Relaxed structures: P6/mmm NbAu2(10-10) on Pm-3m RuAl(110)

5 cells of NbAu2(10-10) on 5 of RuAl(110), with [1-213] along [1-11]; the film is strained by +3.4% and −4.5% in the plane and +1.6% along its normal. The learned potential PET-MAD placed the film on the substrate, for up to three pairs of terminations. DFT then relaxed up to 6 Å on each side of the interface, with the rest of the substrate held and the rest of the film rigid, and the same atoms of each slab alone.

The interface (30 Al, 30 Au, 15 Nb and 30 Ru atoms), relaxed in r2SCAN+rVV10:
105
Lattice="2.9786 4.2124 0 -8.9359 8.4249 0 0 0 38.4" pbc="T T F"
Ru 0.003 2.103 7.552
Al -4.465 4.21 7.585
Al -1.486 4.21 7.585
Al 1.493 4.21 7.585
Ru -5.954 6.316 7.552
Ru -2.975 6.316 7.552
Ru 0.003 6.316 7.552
Al -7.444 8.422 7.585
Al -4.465 8.422 7.585
Ru -5.954 10.528 7.552
Al -1.487 2.102 9.624
Al -4.466 6.315 9.624
Al -1.487 6.315 9.624
Al -7.445 10.527 9.624
Al -4.466 10.527 9.624
Ru -2.977 4.208 9.658
Ru 0.002 4.208 9.658
Ru -5.955 8.421 9.658
Ru -2.977 8.421 9.658
Ru -5.955 12.633 9.658
Ru 0.001 2.105 11.727
Al -4.467 4.211 11.743
Al -1.488 4.211 11.743
Al 1.491 4.211 11.743
Ru -5.956 6.317 11.727
Ru -2.977 6.317 11.727
Ru 0.002 6.317 11.727
Al -7.445 8.423 11.743
Al -4.467 8.423 11.743
Ru -5.956 10.53 11.727
Al -1.502 2.111 13.824
Ru 0.015 4.203 13.843
Ru 2.966 4.218 13.843
Al -4.467 6.317 13.83
Al -1.481 6.313 13.819
Al -7.431 10.522 13.824
Al -4.474 10.533 13.82
Ru -2.989 4.214 13.858
Ru -5.945 8.42 13.858
Ru -2.977 8.423 13.857
Ru 0.001 2.104 15.919
Al -1.481 4.2 15.9
Ru -5.975 6.31 15.942
Ru -2.959 6.323 15.942
Al -7.454 8.434 15.901
Al 1.49 4.211 15.988
Ru -0.018 6.301 15.95
Al -4.449 8.426 15.976
Al -1.506 8.42 15.977
Ru -5.937 10.546 15.95
Al -4.467 6.317 17.844
Al -1.413 2.018 17.899
Al 1.415 2.191 17.898
Al -1.567 6.316 18.013
Al -4.388 10.531 18.015
Ru -2.951 4.131 18.112
Ru -5.982 8.503 18.111
Ru -0.09 4.271 18.221
Ru -8.845 8.363 18.222
Ru -2.978 8.423 18.468
Nb 1.488 4.208 20.17
Nb -3.881 5.032 20.178
Nb 0.258 6.746 20.234
Nb -5.06 7.597 20.177
Nb -6.22 10.095 20.234
Au -0.002 2.102 21.201
Au -1.181 4.608 21.189
Au -2.393 7.146 21.202
Au -7.759 8.021 21.19
Au -3.569 9.695 21.202
Au 2.082 2.947 22.757
Au -3.279 3.787 22.76
Au 0.892 5.469 22.757
Au -4.47 6.314 22.763
Au -5.661 8.842 22.76
Nb 0.589 0.841 24.046
Nb -0.594 3.363 24.046
Nb -1.793 5.895 24.03
Nb -4.169 10.947 24.03
Nb -2.981 8.421 24.059
Au 2.083 2.944 25.427
Au -3.279 3.787 25.427
Au 0.891 5.472 25.427
Au -4.471 6.314 25.427
Au -5.662 8.842 25.427
Au -0.002 2.1 26.794
Au -1.194 4.628 26.794
Au -2.385 7.155 26.794
Au -7.747 7.997 26.794
Au -3.577 9.682 26.794
Nb 1.494 4.204 28.165
Nb -3.867 5.047 28.165
Nb 0.303 6.732 28.165
Nb -5.059 7.574 28.165
Nb -6.25 10.102 28.165
Au 0 2.1 29.469
Au -1.191 4.628 29.469
Au -2.383 7.155 29.469
Au -7.744 7.997 29.469
Au -3.574 9.682 29.469
Au 2.082 2.948 30.9
Au -3.279 3.791 30.9
Au 0.891 5.476 30.9
Au -4.471 6.318 30.9
Au -5.662 8.845 30.9

The strained slab of P6/mmm NbAu2(10-10) alone (30 Au and 15 Nb atoms), relaxed in r2SCAN+rVV10:
45
Lattice="2.9786 4.2124 0 -8.9359 8.4249 0 0 0 24" pbc="T T F"
Nb 1.482 4.212 6.655
Nb -3.879 5.055 6.655
Nb 0.291 6.74 6.655
Nb -5.071 7.582 6.655
Nb -6.262 10.11 6.655
Au -0.007 2.106 7.565
Au -1.198 4.633 7.565
Au -2.39 7.161 7.565
Au -7.751 8.003 7.565
Au -3.581 9.688 7.565
Au 2.078 2.949 9.148
Au -3.284 3.791 9.148
Au 0.886 5.476 9.148
Au -4.475 6.319 9.148
Au -5.667 8.846 9.148
Nb 0.588 0.843 10.456
Nb -0.603 3.371 10.456
Nb -1.795 5.898 10.456
Nb -2.986 8.426 10.456
Nb -4.178 10.953 10.456
Au 2.076 2.95 11.829
Au -3.285 3.793 11.829
Au 0.885 5.478 11.829
Au -4.477 6.32 11.829
Au -5.668 8.848 11.829
Au -0.008 2.106 13.195
Au -1.2 4.633 13.195
Au -2.391 7.161 13.195
Au -7.753 8.003 13.195
Au -3.583 9.688 13.195
Nb 1.488 4.21 14.567
Nb -3.874 5.053 14.567
Nb 0.297 6.738 14.567
Nb -5.065 7.58 14.567
Nb -6.256 10.108 14.567
Au -0.006 2.106 15.87
Au -1.197 4.633 15.87
Au -2.389 7.161 15.87
Au -7.75 8.003 15.87
Au -3.58 9.688 15.87
Au 2.076 2.954 17.302
Au -3.285 3.796 17.302
Au 0.885 5.481 17.302
Au -4.477 6.324 17.302
Au -5.668 8.851 17.302

The interface (30 Al, 30 Au, 15 Nb and 30 Ru atoms), relaxed in r2SCAN+rVV10:
105
Lattice="2.9786 4.2124 0 -8.9359 8.4249 0 0 0 38.4" pbc="T T F"
Ru 0.003 2.103 7.518
Ru -5.954 6.316 7.518
Ru -2.975 6.316 7.518
Ru 0.003 6.316 7.518
Ru -5.954 10.528 7.518
Al -4.465 4.21 7.552
Al -1.486 4.21 7.552
Al 1.493 4.21 7.552
Al -7.444 8.422 7.552
Al -4.465 8.422 7.552
Al -1.487 2.102 9.59
Ru -2.977 4.208 9.624
Ru 0.002 4.208 9.624
Al -4.466 6.315 9.59
Al -1.487 6.315 9.59
Ru -5.955 8.421 9.624
Ru -2.977 8.421 9.624
Al -7.445 10.527 9.59
Al -4.466 10.527 9.59
Ru -5.955 12.633 9.624
Ru 0.001 2.105 11.693
Al -4.467 4.211 11.709
Al -1.488 4.211 11.709
Al 1.491 4.211 11.709
Ru -5.956 6.317 11.693
Ru -2.977 6.317 11.693
Ru 0.002 6.317 11.693
Al -7.445 8.423 11.709
Al -4.467 8.423 11.709
Ru -5.956 10.53 11.693
Al -1.484 2.094 13.803
Al 1.487 2.121 13.804
Ru -2.966 4.204 13.82
Ru -0.026 4.21 13.799
Al -4.466 6.32 13.803
Al -1.499 6.324 13.808
Ru -8.906 8.429 13.799
Ru -5.967 8.435 13.82
Ru -2.976 8.426 13.818
Al -4.455 10.528 13.808
Al 1.492 4.215 15.781
Ru 0.002 2.109 15.929
Al -4.408 4.205 15.9
Ru -5.933 6.323 15.928
Ru -2.998 6.321 15.928
Ru -0.006 6.302 15.913
Al -4.523 8.438 15.896
Ru -5.946 10.555 15.913
Al -1.512 4.202 15.966
Al -7.42 8.443 15.965
Ru -2.978 8.433 17.822
Al -1.477 6.188 17.9
Al -4.479 10.683 17.899
Al -1.578 2.238 17.968
Ru 0.206 4.169 17.996
Ru 2.776 4.267 18.004
Al -7.353 10.408 17.963
Al -4.46 6.324 18.128
Ru -3.148 4.17 18.387
Ru -5.771 8.481 18.382
Au 0.01 2.131 19.994
Au -2.34 7.19 20.059
Au -3.589 9.719 20.051
Au -1.127 4.689 20.156
Au -7.784 8.005 20.161
Nb -2.672 2.607 21.338
Nb -3.825 5.052 21.284
Nb -5.083 7.646 21.282
Nb -6.244 10.094 21.338
Nb 1.5 4.243 21.373
Au 0.012 2.136 22.674
Au -2.381 7.194 22.711
Au -3.551 9.72 22.705
Au -1.179 4.678 22.785
Au -7.731 8.022 22.789
Au 2.067 2.978 24.111
Au -3.284 3.824 24.108
Au 0.93 5.524 24.111
Au -4.459 6.357 24.105
Au -5.63 8.892 24.107
Nb 0.607 0.88 25.454
Nb -0.585 3.408 25.454
Nb -1.776 5.935 25.454
Nb -7.138 6.777 25.454
Nb -2.968 8.463 25.454
Au 2.096 2.986 26.785
Au -3.266 3.828 26.785
Au 0.904 5.513 26.785
Au -4.457 6.356 26.785
Au -5.649 8.883 26.785
Au 0.012 2.139 28.181
Au -1.179 4.667 28.181
Au -2.371 7.194 28.181
Au -7.732 8.037 28.181
Au -3.562 9.722 28.181
Nb -2.668 2.56 29.488
Nb 1.502 4.245 29.488
Nb -3.86 5.088 29.488
Nb -5.051 7.615 29.488
Nb -6.243 10.143 29.488
Au 0.01 2.146 30.909
Au -1.182 4.673 30.909
Au -2.373 7.2 30.909
Au -7.735 8.043 30.909
Au -3.565 9.728 30.909

The strained slab of P6/mmm NbAu2(10-10) alone (30 Au and 15 Nb atoms), relaxed in r2SCAN+rVV10:
45
Lattice="2.9786 4.2124 0 -8.9359 8.4249 0 0 0 24" pbc="T T F"
Au 0.012 2.17 6.501
Au -1.176 4.698 6.501
Au -2.368 7.226 6.501
Au -7.733 8.067 6.501
Au -3.564 9.752 6.501
Nb -2.666 2.589 7.972
Nb 1.506 4.272 7.973
Nb -3.854 5.113 7.973
Nb -5.049 7.643 7.973
Nb -6.237 10.168 7.972
Au 0.02 2.162 9.241
Au -1.172 4.69 9.241
Au -2.364 7.218 9.241
Au -7.725 8.06 9.241
Au -3.554 9.745 9.241
Au 2.099 3.021 10.659
Au -3.263 3.864 10.659
Au 0.908 5.549 10.659
Au -4.454 6.391 10.659
Au -5.645 8.919 10.659
Nb 0.61 0.915 12.005
Nb -0.581 3.443 12.005
Nb -1.773 5.97 12.005
Nb -7.134 6.813 12.005
Nb -2.964 8.498 12.005
Au 2.099 3.021 13.336
Au -3.262 3.864 13.336
Au 0.908 5.548 13.336
Au -4.454 6.391 13.336
Au -5.645 8.918 13.336
Au 0.016 2.175 14.732
Au -1.176 4.702 14.732
Au -2.368 7.229 14.732
Au -7.729 8.072 14.732
Au -3.559 9.757 14.732
Nb -2.665 2.595 16.039
Nb 1.505 4.28 16.039
Nb -3.856 5.123 16.039
Nb -5.048 7.65 16.039
Nb -6.239 10.178 16.039
Au 0.013 2.181 17.46
Au -1.178 4.708 17.46
Au -2.37 7.236 17.46
Au -7.731 8.078 17.46
Au -3.561 9.763 17.46
